Relaxed structures: amorphous In16As7Se55Te22

A learned potential made each cell by melting and quenching, and DFT then relaxed it at 0 K.

A cell of the glass, with its volume free (As7In17Se57Te23), relaxed in r2SCAN+rVV10:
104
Lattice="14.6856 0 0 0 14.6856 0 0 0 14.6856" pbc="T T T"
Se 2.656 12.888 0.04
As 8.181 2.563 0.345
Se 8.245 10.052 0.307
In 4.987 11.599 0.271
Se 5.882 1.79 0.663
Se 13.891 5.231 0.66
As 4.18 7.58 0.705
Te 12.109 8.862 1.094
In 1.721 5.066 1.167
Se 7.876 4.765 1.315
Te 2.633 0.939 1.411
As 1.317 11.563 1.524
Te 12.873 3.113 1.606
Se 10.218 7.123 1.732
Se 6.871 12.928 1.72
Se 2.081 7.591 1.943
Te 10.883 11.225 1.872
In 5.231 4.103 2.016
As 7.16 8.74 2.026
Se 9.17 1.395 2.23
Te 14.408 13.531 2.153
Se 4.994 9.873 2.286
Se 2.714 3.263 2.81
In 6.557 0.503 3.051
Se 5.304 6.453 3.42
Se 12.803 11.975 3.424
Se 11.587 4.356 3.469
As 3.507 12.597 4.021
In 8.985 3.339 4.094
Se 8.131 9.44 4.109
In 7.019 11.747 4.061
Se 4.006 0.232 4.186
Se 14.182 7.875 4.276
Se 6.324 2.92 4.359
In 2.889 6.63 4.515
Se 0.404 5.706 4.728
Te 11.689 7.787 4.88
Se 1.324 12.524 5.1
Se 7.994 14.007 5.126
Se 14.209 1.354 5.518
Se 8.772 5.703 5.451
In 12.312 3.082 5.676
In 6.153 5.325 5.668
Se 3.029 8.975 5.665
Se 4.92 11.761 5.852
Se 9.938 2.073 6.276
Te 1.461 2.86 6.297
In 0.568 9.344 6.509
Se 3.721 5.156 6.686
In 6.042 13.982 6.868
Se 8.895 10.147 7.054
Te 12.816 10.703 7.106
As 2.536 0.598 7.155
Se 11.891 8.295 7.356
Se 6.228 7.665 7.479
Se 12.44 4.854 7.607
Te 1.783 12.01 7.624
In 9.616 4.377 7.706
Se 4.689 1.331 7.778
Te 9.847 12.27 7.996
In 3.569 7.619 8.085
Se 14.389 13.255 8.209
Se 6.896 3.801 8.313
Se 0.862 7.501 8.393
Te 6.611 10.135 8.517
Se 9.403 6.542 9.317
Te 7.396 13.051 9.299
Te 12.909 2.846 9.372
Te 0.789 4.331 9.489
Se 3.938 10.015 9.538
Te 1.438 0.585 9.672
In 6.729 6.162 9.738
Se 10.224 2.739 10.008
Se 11.369 14.179 10.059
Te 7.335 2.087 10.235
Te 11.862 11.128 10.294
Se 4.083 6.124 10.374
Se 2.614 2.794 10.462
Se 12.256 8.611 10.634
In 0.198 8.706 10.637
Se 1.274 11.048 11.118
Te 4.659 13.52 11.202
In 9.822 4.952 11.331
Se 14.106 5.445 11.455
In 4.478 8.439 11.54
Se 7.121 8.257 11.6
Te 13.487 0.873 11.807
Se 5.312 1.201 11.811
As 9.9 0.061 11.852
Te 9.613 11.013 12.033
Se 7.314 4.337 12.109
Se 0.848 6.99 12.496
Se 6.127 11.98 12.619
Te 14.116 11.874 12.685
Se 11.408 1.408 13.247
Se 11.27 5.648 13.277
Se 10.367 12.97 13.43
Se 0.009 2.54 13.478
Se 2.24 1.865 13.718
Te 7.134 6.552 13.682
Se 3.321 9.142 13.718
Te 9.778 7.777 13.992
Se 3.939 5.236 14.396
Se 14.64 10.283 14.591

A cell of the glass, with its volume free (As7In15Se53Te21), relaxed in r2SCAN+rVV10:
96
Lattice="14.3059 0 0 0 14.3059 0 0 0 14.3059" pbc="T T T"
Se 10.565 6.494 0.184
Te 14.137 14.275 0.164
Te 4.802 1.374 0.505
Se 11.955 10.222 0.454
Te 7.366 12.391 0.578
Se 12.811 3.914 0.746
In 3.121 11.906 0.684
Te 11.46 14.09 0.742
Te 10.706 2.549 0.781
Te 7.312 3.729 1.077
Te 4.03 7.135 1.173
Se 7.913 9.27 1.313
As 13.941 9.155 1.48
In 0.144 2.196 1.796
Se 2.392 3.471 1.812
Se 5.389 12.171 2.139
In 10.53 8.427 2.195
Se 1.479 12.369 2.696
Se 2.359 7.683 3.03
Se 12.922 7.724 3.054
Te 7.02 8.173 3.467
Se 12.539 11.525 3.554
Te 6.506 3.765 3.737
In 2.075 5.148 3.723
Se 8.913 6.579 3.698
Se 10.306 10.817 3.846
Te 10.299 1.342 3.852
Se 13.511 1.168 4.108
Se 5.148 1.677 4.163
Te 2.94 11.114 4.361
Te 1.709 1.448 4.925
Se 10.318 3.622 5.005
Se 14.162 5.426 5.222
Se 7.305 9.978 5.341
Te 6.571 13.971 5.331
As 13.758 11.088 5.609
In 12.806 3.198 5.688
Se 3.787 13.077 5.816
Se 3.504 4.792 5.904
Te 4.19 8.506 6.204
In 9.967 9.724 6.27
Se 1.692 8.041 6.355
Te 9.968 14.182 6.359
Se 12.683 9.211 6.609
Se 7.865 1.239 6.875
As 1.578 5.639 6.999
Se 12.892 12.831 7.015
As 7.426 6.973 7.064
Se 9.82 7.166 7.218
Te 1.046 0.476 7.475
Se 6.831 11.973 7.563
As 4.505 11.731 7.824
Se 7.176 4.688 7.877
Se 13.016 2.441 8.13
Se 2.496 2.546 8.381
Se 9.808 10.84 8.645
Se 12.166 4.625 8.692
Se 1.07 10.762 8.825
In 9.637 4.202 8.921
In 4.29 8.315 8.989
In 12.493 10.778 8.967
Se 6.976 8.169 9.143
Se 4.178 13.595 9.424
Se 4.07 5.642 9.6
Se 8.664 1.917 9.775
In 9.762 8.328 9.829
Te 1.506 8.477 9.912
Se 12.392 8.266 10.346
As 10.876 13.838 10.289
In 6.72 5.568 10.532
Te 6.936 13.405 10.568
Se 0.465 14.282 10.574
In 2.21 12.281 10.712
Te 2.394 1.757 10.795
Te 0.415 5.201 10.896
Se 4.388 10.25 10.913
Se 9.324 5.866 10.975
Se 12.605 12.378 11.102
Se 11.761 1.43 11.5
Se 6.525 11.025 11.482
Se 2.814 5.976 11.604
Se 6.279 3.21 11.782
Se 9.241 12.925 11.843
Se 9.675 2.406 11.938
Se 0.542 3.1 12.209
Se 9.233 9.443 12.248
In 1.651 8.949 12.719
Se 5.942 6.661 12.93
In 11.734 8.357 12.905
Se 1.156 11.478 13.006
Te 7.145 0.495 13.499
In 8.331 7.397 13.575
Se 3.167 14.19 13.559
As 5.246 4.188 13.693
Se 14.253 7.445 13.968
Se 3.854 9.291 14.139

A cell of the glass, with its volume free (As7In17Se57Te23), relaxed in r2SCAN+rVV10:
104
Lattice="14.679 0 0 0 14.679 0 0 0 14.679" pbc="T T T"
Se 2.577 6.764 0.276
Te 11.547 7.808 0.427
Se 14.612 4.34 0.582
Se 7.723 12.246 0.794
Te 11.449 13.822 0.798
Te 6.181 6.546 1.205
Se 13.886 7.766 1.541
Te 1.582 10.067 1.873
Se 6.016 2.712 2.139
Te 9.723 2.95 2.098
In 2.48 13.592 2.195
Se 8.844 10.851 2.285
Te 11.418 11.607 2.381
Se 4.435 11.746 2.354
As 6.297 13.389 2.432
Se 14.579 1.174 2.597
Se 5.797 8.487 2.722
Te 4.421 4.659 2.843
Se 0.401 12.122 2.816
Se 8.84 0.741 3.132
Te 12.137 0.894 3.162
Se 3.265 0.912 3.528
As 0.99 4.205 3.47
Se 9.026 6.209 3.505
Se 1.909 6.454 3.6
As 10.735 7.85 4.099
Se 13.471 4.87 4.299
Se 7.308 12.485 4.435
In 7.095 7.67 4.91
Se 12.402 13.604 4.881
Se 13.392 9.455 4.962
Se 2.231 9.742 5.035
In 1.19 0.797 5.09
Se 7.873 1.651 5.085
In 4.224 11.416 5.054
In 14.611 7.186 5.201
Se 9.385 9.519 5.227
Te 5.697 5.038 5.254
Se 5.514 13.593 5.636
Se 1.745 3.355 5.71
In 9.471 5.048 5.903
As 0.333 10.99 5.903
Se 11.548 6.686 6.046
Se 13.375 0.719 6.206
Se 9.779 2.516 6.245
Se 5.835 9.636 6.365
In 14.222 4.202 6.905
Te 3.246 6.154 6.931
Se 1.951 13.607 6.96
Se 7.97 6.612 7.415
Te 9.089 12.511 7.65
Se 4.114 1.976 7.749
Se 0.594 6.545 7.691
In 9.902 8.444 7.659
Se 12.618 11.952 7.923
Se 11.936 3.928 8.018
Se 1.11 9.954 8.016
Te 4.472 8.313 8.114
Te 6.271 3.071 8.36
In 14.346 14.216 8.431
In 4.143 14.132 8.547
Te 7.551 14.641 8.514
Se 0.696 2.065 8.983
Se 12.172 8.251 9.003
Se 8.542 10.427 9.029
Se 4.551 11.633 9.276
Te 13.883 10.613 9.609
Se 11.931 0.302 9.701
In 13.024 2.658 10.1
Se 0.613 12.793 10.605
Te 3.124 4.498 10.684
Se 8.999 6.563 10.758
Se 8.707 2.774 10.917
Se 8.25 0.475 10.974
Se 6.083 12.095 10.991
Se 4.146 0.454 11.146
Te 6.071 3.677 11.054
Te 10.077 11.774 11.053
In 11.521 6.918 11.185
Se 1.906 8.425 11.173
In 1.98 2.008 11.434
Se 13.304 4.976 11.443
Se 5.797 7.388 11.394
In 13.248 14.03 11.74
As 2.686 10.477 12.219
In 3.357 6.699 12.464
In 6.439 9.752 12.51
Se 14.322 1.556 12.606
As 7.595 6.276 12.674
Se 9 10.28 12.814
Se 12.375 8.688 12.907
Te 4.351 13.149 12.865
Se 11.816 12.325 13.064
Se 11.301 1.75 13.432
In 12.536 4.021 13.766
Se 4.32 10.066 13.982
Te 0.811 11.073 14.033
Te 9.009 2.642 14.086
As 0.262 6.536 14.345
Se 7.966 8.03 14.329
Se 2.119 14.214 14.325
Te 5.318 2.456 14.383
Te 2.594 2.117 14.556
Se 10.472 5.476 14.566

A cell of the glass, with its volume free (As7In15Se53Te21), relaxed in r2SCAN+rVV10:
96
Lattice="14.2213 0 0 0 14.2213 0 0 0 14.2213" pbc="T T T"
Se 6.567 8.737 0.229
In 13.142 8.915 0.212
Te 10.921 12.581 0.163
In 7.343 11.239 0.55
Se 0.597 4.322 0.679
Te 3.053 7.201 0.7
Se 10.511 9.096 0.712
Se 4.809 5.349 0.827
Se 5.463 12.992 0.82
Se 9.365 0.508 1.169
Se 0.738 0.626 1.488
Se 11.902 5.461 1.729
Se 1.681 11.461 1.773
Se 0.619 9.409 2.107
Te 13.702 12.777 2.272
In 6.919 0.265 2.367
Se 5.028 2.106 2.65
Se 11.62 2.808 2.722
Se 8.247 3.663 2.77
Te 9.088 6.246 2.843
Se 12.829 7.211 2.959
Se 8.424 10.93 2.968
Te 10.945 0.276 3.217
As 5.022 5.692 3.21
Te 10.804 8.897 3.246
In 14.154 2.292 3.369
Se 6.787 7.272 3.56
Se 4.524 9.648 3.568
As 6.177 3.625 4.068
Se 1.997 3.488 4.371
Te 6.375 11.12 4.512
Se 3.161 13.628 4.591
Se 7.826 0.132 4.789
Se 1.383 7.314 4.786
In 10.044 3.626 4.92
Se 13.558 0.75 5.454
In 3.809 8.061 5.51
Se 0.433 11.077 5.642
In 5.439 0.142 5.696
Se 12.339 4.818 5.745
Se 11.158 12.239 6.008
In 2.014 1.347 6.225
Se 8.414 5.605 6.364
In 1.431 5.21 6.465
Se 4.241 5.642 6.546
Te 8.884 9.269 6.562
In 2.892 11.99 6.666
Se 9.512 1.85 6.757
Se 11.321 8.53 6.821
In 0.834 8.858 6.94
Se 4.496 2.175 7.085
In 12.874 2.557 7.268
In 10.805 6 7.56
Se 3.362 9.553 7.644
Te 9.246 11.961 7.571
In 13.262 12.128 7.605
Se 5.486 12.511 7.66
Se 1.069 3.144 8.119
Te 7.325 4.233 8.276
Se 0.229 6.785 8.406
Se 1.845 13.708 8.375
Se 10.625 3.04 8.533
As 5.373 5.942 8.703
Se 7.722 8.322 8.704
Se 12.877 0.093 9.047
In 4.414 0.32 8.956
Se 13.683 10.322 9.499
Se 7.042 1.014 9.861
Te 10.622 13.569 10.004
Te 2.399 7.585 10.1
Te 4.411 4.052 10.219
Se 10.459 5.928 10.161
Se 8.528 9.542 10.479
Se 13.827 4.187 11.037
Te 10.751 8.181 11.193
Te 3.948 11.413 11.197
As 14.154 11.965 11.182
Se 4.573 8.869 11.421
Se 3.811 0.351 11.565
Se 2.817 5.625 11.602
Te 10.619 1.505 11.777
Te 0.615 2.017 11.774
As 7.86 3.702 11.859
Se 6.899 5.922 12.048
Te 6.333 0.29 12.145
Se 13.587 7.186 12.513
Se 1.822 11.261 12.592
Se 12.524 10.952 12.729
Se 8.953 11.871 12.793
As 13.047 4.962 13.262
Te 12.654 0.66 13.415
Se 9.705 4.272 13.386
Se 6.559 2.497 13.54
Te 2.441 3.022 13.676
Te 8.757 6.659 13.701
As 4.331 9.249 13.871

A cell of the glass, with its volume free (As7In17Se57Te23), relaxed in r2SCAN+rVV10:
104
Lattice="14.7053 0 0 0 14.7053 0 0 0 14.7053" pbc="T T T"
Te 13.212 14.418 0.246
Te 7.094 5.716 0.346
Te 10.562 13.381 0.796
Se 2.967 0.428 0.883
In 2.9 5.983 0.937
Se 7.366 9.91 0.906
Se 9.894 1.805 1.119
In 4.696 9.337 1.234
Se 7.236 14.193 1.312
Te 14.041 2.746 1.366
In 3.006 12.587 1.446
Se 10.798 5.279 1.607
Se 14.307 5.35 1.609
Se 0.493 11.737 1.617
Se 11.199 11.081 1.724
Se 2.244 8.337 1.972
In 6.848 11.885 2.491
Se 2.462 4.234 2.803
Se 9.269 7.971 2.843
Se 4.747 3.607 3.042
Se 5.509 7.119 3.15
Se 4.432 11.338 3.282
In 10.617 3.317 3.431
Te 11.739 8.253 3.362
Te 4.638 1.102 3.453
Se 13.075 2.266 3.569
Se 7.873 3.474 3.812
Te 0.602 10.534 3.924
In 7.846 6.107 4.031
Se 10.759 14.479 4.057
In 11.148 11.849 4.27
As 8.399 14.309 4.34
Se 0.892 14.153 4.591
Se 8.252 11.917 4.71
Se 4.643 8.036 5.158
Se 13.963 12.381 5.152
Te 12.844 6.022 5.335
Se 0.434 7.08 5.382
Se 11.53 9.576 5.518
Se 4.548 1.602 6.007
Te 0.557 1.426 6.094
Se 10.533 3.767 6.116
As 6.688 8.866 6.126
In 7.021 2.633 6.201
Se 3.431 4.981 6.612
Se 7.804 6.758 6.559
Se 3.492 12.418 6.634
Se 8.168 0.278 6.653
Te 0.143 9.189 6.881
Te 12.405 14.641 7.087
In 5.549 14.083 7.211
Te 12.866 3.897 7.281
Se 10.627 12.689 7.353
In 5.543 5.712 8.029
Se 1.63 1.256 8.418
Te 1.518 5.104 8.357
Se 5.899 8.642 8.378
Se 7.207 3.725 8.454
Se 2.084 8.882 8.507
In 4.291 10.722 8.508
Se 6.767 12.137 8.656
In 2.373 13.49 8.837
Te 11.609 10.834 8.866
Se 14.687 12.214 8.899
Se 12.556 0.835 9.413
Te 12.095 5.528 9.541
Se 4.798 0.391 9.564
As 3.363 3.892 9.839
Se 8.681 6.343 9.988
Se 8.446 0.145 10.053
Se 9.563 10.855 10.322
Se 4.547 5.868 10.458
As 6.43 13.591 10.541
In 1.073 10.269 10.655
Se 3.326 11.802 10.71
Se 14.21 4.796 10.815
Se 13.309 8.879 10.821
Te 13.438 13.539 10.875
Se 10.173 3.048 11.015
In 8.693 8.52 11.381
Te 6.49 3.122 11.774
Se 6.418 9.671 11.768
As 9.069 4.987 11.946
As 8.565 1.481 12.054
Te 1.157 1.649 12.122
Se 2.533 3.814 12.108
In 14.63 6.956 12.344
Se 2.185 8.282 12.28
Se 11.293 6.124 12.485
Se 14.698 11.58 12.842
Te 10.021 12.368 12.776
Se 12.413 0.823 12.865
As 12.741 10.035 12.905
Te 2.987 14.576 13.049
Se 10.282 8.037 13.424
In 7.398 11.376 13.417
Se 6.41 13.778 13.843
Te 4.888 7.065 13.935
Se 3.704 11.073 14.135
Se 0.783 5.087 14.233
Te 6.047 3.22 14.523
Se 13.649 8.412 14.487
In 1.385 9.686 14.488
Te 11.303 3.44 14.626
